Relaxed crystal structures

K3PdH3 (P42/mnm), relaxed in r2SCAN:
{"group": "P4_2/mnm", "cell": {"a": 10.744, "c": 10.26}, "sites": [["K", "4f", 0.2063, 0.2063, 0], ["K", "4g", 0.2045, 0.7955, 0], ["K", "16k", -0.0042, 0.2502, 0.2899], ["Pd", "2a", 0, 0, 0], ["Pd", "2b", 0, 0, 0.5], ["Pd", "4c", 0, 0.5, 0], ["H", "4e", 0, 0, 0.1636], ["H", "4f", 0.3897, 0.3897, 0], ["H", "8i", -0.0005, 0.3451, 0], ["H", "8j", 0.245, 0.245, 0.2553]]}

K2HF (R-3m), relaxed in r2SCAN:
{"group": "R-3m", "cell": {"a": 3.863, "c": 18.927}, "sites": [["K", "6c", 0, 0, 0.2459], ["H", "3a", 0, 0, 0], ["F", "3b", 0, 0, 0.5]]}

KOH (P21/c), relaxed in r2SCAN:
{"group": "P2_1/a", "cell": {"a": 7.845, "b": 3.965, "c": 5.618, "beta": 111.1}, "sites": [["K", "4e", 0.0687, 0.2484, 0.2798], ["O", "4e", 0.201, 0.2308, 0.789], ["H", "4e", 0.2331, 0.387, 0.9318]]}

K4H(OH)3 (R3m), relaxed in r2SCAN:
{"group": "R3m", "cell": {"a": 8.364, "c": 8.784}, "sites": [["K", "3a", 0, 0, 0.49], ["K", "9b", 0.8144, 0.1856, 0.1773], ["O", "9b", 0.1707, 0.8293, 0.3465], ["H", "9b", 0.1547, 0.8453, 0.2404], ["H", "3a", 0, 0, 0.0498]]}

K6O(OH)4 (P63mc), relaxed in r2SCAN:
{"group": "P6_3mc", "cell": {"a": 9.038, "c": 6.581}, "sites": [["K", "6c", 0.1489, 0.8511, 0.53], ["K", "6c", 0.5409, 0.4591, 0.4174], ["O", "2b", "1/3", "2/3", 0.227], ["O", "2b", "1/3", "2/3", 0.645], ["O", "6c", 0.168, 0.832, 0.129], ["H", "2b", "1/3", "2/3", 0.4918], ["H", "6c", 0.2298, 0.7702, 0.1776]]}

K2BeH4 (Pnma), relaxed in r2SCAN:
{"group": "Pnma", "cell": {"a": 7.528, "b": 5.525, "c": 9.679}, "sites": [["K", "4c", 0.6557, 0.25, 0.4032], ["K", "4c", 0.9842, 0.25, 0.683], ["Be", "4c", 0.2441, 0.25, 0.4167], ["H", "4c", 0.0516, 0.25, 0.4068], ["H", "4c", 0.3051, 0.25, 0.5598], ["H", "8d", 0.314, 0.0358, 0.3489]]}

K2MgH4 (Pnma), relaxed in HSEsol:
{"group": "Pnma", "cell": {"a": 7.664, "b": 6.063, "c": 10.728}, "sites": [["K", "4c", 0.6467, 0.25, 0.4281], ["K", "4c", 0.9966, 0.25, 0.7011], ["Mg", "4c", 0.2127, 0.25, 0.421], ["H", "4c", -0.0231, 0.25, 0.4337], ["H", "4c", 0.321, 0.25, 0.5761], ["H", "8d", 0.3003, 0.0044, 0.343]]}

K3AlH6 (P21/c), relaxed in HSEsol:
{"group": "P2_1/n", "cell": {"a": 5.989, "b": 5.901, "c": 8.416, "beta": 88.86}, "sites": [["Al", "2a", 0, 0, 0], ["K", "2d", 0, 0, 0.5], ["K", "4e", 0.506, 0.98, 0.2544], ["H", "4e", 0.0632, 0.0102, 0.2041], ["H", "4e", 0.7744, 0.186, 0.0354], ["H", "4e", 0.1782, 0.2336, 0.9648]]}

K2AlH5 (P4/mmm), relaxed in HSEsol:
{"group": "P4/mmm", "cell": {"a": 5.771, "c": 3.604}, "sites": [["K", "2e", 0, 0.5, 0.5], ["Al", "1a", 0, 0, 0], ["H", "1b", 0, 0, 0.5], ["H", "4j", 0.2122, 0.2122, 0]]}

KSH (P21/m), relaxed in HSEsol:
{"group": "P2_1/m", "cell": {"a": 7.116, "b": 4.89, "c": 4.311, "beta": 115.64}, "sites": [["K", "2e", 0.7639, 0.25, 0.5304], ["S", "2e", 0.2594, 0.25, 0.0011], ["H", "2e", 0.3974, 0.25, 0.8643]]}

K2CdH4 (Pnma), relaxed in HSEsol:
{"group": "Pnma", "cell": {"a": 7.859, "b": 5.978, "c": 10.558}, "sites": [["K", "4c", 0.0119, 0.25, 0.1919], ["K", "4c", 0.3395, 0.25, 0.9141], ["Cd", "4c", 0.2703, 0.25, 0.5809], ["H", "4c", 0.189, 0.25, 0.4185], ["H", "4c", 0.4993, 0.25, 0.5835], ["H", "8d", 0.1869, 0.001, 0.6565]]}

K2CdH4 (Pnma), relaxed in r2SCAN:
{"group": "Pnma", "cell": {"a": 7.917, "b": 6.041, "c": 10.64}, "sites": [["K", "4c", 0.0123, 0.25, 0.1915], ["K", "4c", 0.3398, 0.25, 0.9128], ["Cd", "4c", 0.2698, 0.25, 0.581], ["H", "4c", 0.1885, 0.25, 0.4192], ["H", "4c", 0.498, 0.25, 0.5838], ["H", "8d", 0.1866, 0.003, 0.6567]]}

K2CuH3 (P21/c), relaxed in r2SCAN:
{"group": "P2_1/c", "cell": {"a": 5.957, "b": 10.039, "c": 7.521, "beta": 99.49}, "sites": [["K", "4e", 0.2575, 0.2883, 0.0404], ["K", "4e", 0.7595, 0.4172, 0.326], ["Cu", "4e", 0.7539, 0.0817, 0.245], ["H", "4e", 0.7362, 0.9352, 0.1587], ["H", "4e", 0.9778, 0.1622, 0.224], ["H", "4e", 0.5529, 0.1413, 0.3332]]}

KOH (Cmcm), relaxed in r2SCAN:
{"group": "Cmcm", "cell": {"a": 3.93, "b": 11.407, "c": 3.911}, "sites": [["K", "4c", 0, 0.1496, 0.25], ["O", "4c", 0, 0.3776, 0.25], ["H", "4c", 0, 0.462, 0.25]]}
